Relaxed surfaces of LaPdAsO (P4/nmm)

Miller indices refer to the conventional cell with roughly a = 4.2 Å, c = 8.1 Å. A slab's termination, or an adsorbate's site, needn't be the most stable one. Unless it was free, the lattice is the bulk crystal's, which may come from another functional.

A (102) slab (6 As, 6 La, 6 O and 6 Pd atoms), relaxed in RPBE:
24
Lattice="4.2907 0 0 0 12.0671 0 0 0 23.1814" pbc="T T F"
Pd 3.218 5.267 8.03
O 3.218 11.222 8.098
As 3.218 2.795 8.327
As 1.073 6.326 8.534
La 3.218 8.968 8.704
La 1.073 12.027 8.822
Pd 1.073 3.785 9.132
O 1.073 9.774 9.442
Pd 3.218 2.194 10.767
O 3.218 8.283 10.924
La 3.218 5.917 11.341
As 1.073 3.143 11.631
As 3.218 11.837 11.55
La 1.073 9.063 11.84
O 1.073 6.698 12.257
Pd 1.073 0.719 12.415
O 3.218 5.206 13.74
Pd 3.218 11.195 14.049
La 3.218 2.953 14.359
La 1.073 6.012 14.477
As 3.218 8.655 14.648
As 1.073 0.119 14.854
O 1.073 3.759 15.084
Pd 1.073 9.713 15.152

A (102) slab with CO added as an adsorbate (12 As, 1 C, 12 La, 13 O and 12 Pd atoms), relaxed in RPBE with the first 24 atoms held:
50
Lattice="8.5813 0 0 0 12.0671 0 0 0 23.1814" pbc="T T F"
Pd 3.218 5.267 6.78
Pd 7.509 5.267 6.78
O 3.218 11.222 6.848
O 7.509 11.222 6.848
As 3.218 2.795 7.077
As 7.509 2.795 7.077
As 1.073 6.326 7.284
As 5.363 6.326 7.284
La 3.218 8.968 7.454
La 7.509 8.968 7.454
La 1.073 12.027 7.572
La 5.363 12.027 7.572
Pd 1.073 3.785 7.882
Pd 5.363 3.785 7.882
O 1.073 9.774 8.192
O 5.363 9.774 8.192
Pd 3.218 2.194 9.517
Pd 7.509 2.194 9.517
O 3.218 8.283 9.674
O 7.509 8.283 9.674
La 3.218 5.917 10.091
La 7.509 5.917 10.091
As 3.218 11.837 10.3
As 7.509 11.837 10.3
As 1.073 3.089 10.401
As 5.363 3.09 10.402
La 1.073 9.043 10.593
La 5.363 9.053 10.593
O 1.073 6.69 10.99
O 5.363 6.685 11
Pd 1.073 0.659 11.222
Pd 5.363 0.663 11.225
O 3.222 5.2 12.485
O 7.505 5.2 12.485
Pd 3.223 11.232 12.804
Pd 7.504 11.232 12.804
La 3.219 2.95 13.115
La 7.507 2.95 13.115
La 5.363 6.005 13.231
La 1.073 6.001 13.258
As 3.226 8.657 13.378
As 7.501 8.657 13.378
As 1.073 0.121 13.667
As 5.363 0.131 13.674
O 1.073 3.733 13.828
O 5.363 3.76 13.846
Pd 1.073 9.718 13.859
Pd 5.363 9.725 13.899
C 1.073 6.991 16.074
O 1.073 7.446 17.124

A (102) slab with CO added as an adsorbate (12 As, 1 C, 12 La, 13 O and 12 Pd atoms), relaxed in RPBE with the first 24 atoms held:
50
Lattice="8.5813 0 0 0 12.0671 0 0 0 23.1814" pbc="T T F"
Pd 3.218 5.267 6.78
Pd 7.509 5.267 6.78
O 3.218 11.222 6.848
O 7.509 11.222 6.848
As 3.218 2.795 7.077
As 7.509 2.795 7.077
As 1.073 6.326 7.284
As 5.363 6.326 7.284
La 3.218 8.968 7.454
La 7.509 8.968 7.454
La 1.073 12.027 7.572
La 5.363 12.027 7.572
Pd 1.073 3.785 7.882
Pd 5.363 3.785 7.882
O 1.073 9.774 8.192
O 5.363 9.774 8.192
Pd 3.218 2.194 9.517
Pd 7.509 2.194 9.517
O 3.218 8.283 9.674
O 7.509 8.283 9.674
La 3.218 5.917 10.091
La 7.509 5.917 10.091
As 3.218 11.837 10.3
As 7.509 11.837 10.3
As 1.073 3.087 10.421
As 5.363 3.091 10.413
La 1.073 9.067 10.613
La 5.363 9.053 10.576
O 1.073 6.685 10.999
O 5.363 6.683 11.002
Pd 1.073 0.64 11.229
Pd 5.363 0.664 11.236
O 3.223 5.223 12.494
O 7.503 5.223 12.494
Pd 3.176 11.226 12.79
Pd 7.551 11.226 12.79
La 3.21 2.971 13.123
La 7.516 2.971 13.123
La 1.073 6.048 13.233
La 5.363 6.018 13.226
As 3.118 8.711 13.338
As 7.609 8.711 13.338
As 1.073 0.146 13.7
As 5.363 0.061 13.668
Pd 5.363 9.653 13.734
O 1.073 3.794 13.842
O 5.363 3.764 13.844
Pd 1.073 9.793 14.462
C 1.073 9.898 16.43
O 1.073 9.681 17.568

A (102) slab (12 As, 12 La, 12 O and 12 Pd atoms), relaxed in RPBE with the first 24 atoms held:
48
Lattice="8.5813 0 0 0 12.0671 0 0 0 23.1814" pbc="T T F"
Pd 3.218 5.267 6.78
Pd 7.509 5.267 6.78
O 3.218 11.222 6.848
O 7.509 11.222 6.848
As 3.218 2.795 7.077
As 7.509 2.795 7.077
As 1.073 6.326 7.284
As 5.363 6.326 7.284
La 3.218 8.968 7.454
La 7.509 8.968 7.454
La 1.073 12.027 7.572
La 5.363 12.027 7.572
Pd 1.073 3.785 7.882
Pd 5.363 3.785 7.882
O 1.073 9.774 8.192
O 5.363 9.774 8.192
Pd 3.218 2.194 9.517
Pd 7.509 2.194 9.517
O 3.218 8.283 9.674
O 7.509 8.283 9.674
La 3.218 5.917 10.091
La 7.509 5.917 10.091
As 3.218 11.837 10.3
As 7.509 11.837 10.3
As 1.073 3.091 10.405
As 5.363 3.092 10.405
La 1.073 9.058 10.591
La 5.363 9.059 10.591
O 1.073 6.686 10.999
O 5.363 6.688 11
Pd 1.073 0.66 11.222
Pd 5.363 0.663 11.223
O 3.218 5.206 12.484
O 7.509 5.206 12.484
Pd 3.219 11.217 12.805
Pd 7.508 11.217 12.805
La 3.218 2.954 13.113
La 7.509 2.954 13.113
La 1.073 6.012 13.227
La 5.363 6.01 13.227
As 3.217 8.649 13.38
As 7.509 8.649 13.38
As 1.073 0.119 13.664
As 5.363 0.117 13.665
O 1.073 3.765 13.844
O 5.363 3.762 13.843
Pd 1.073 9.711 13.888
Pd 5.363 9.707 13.89
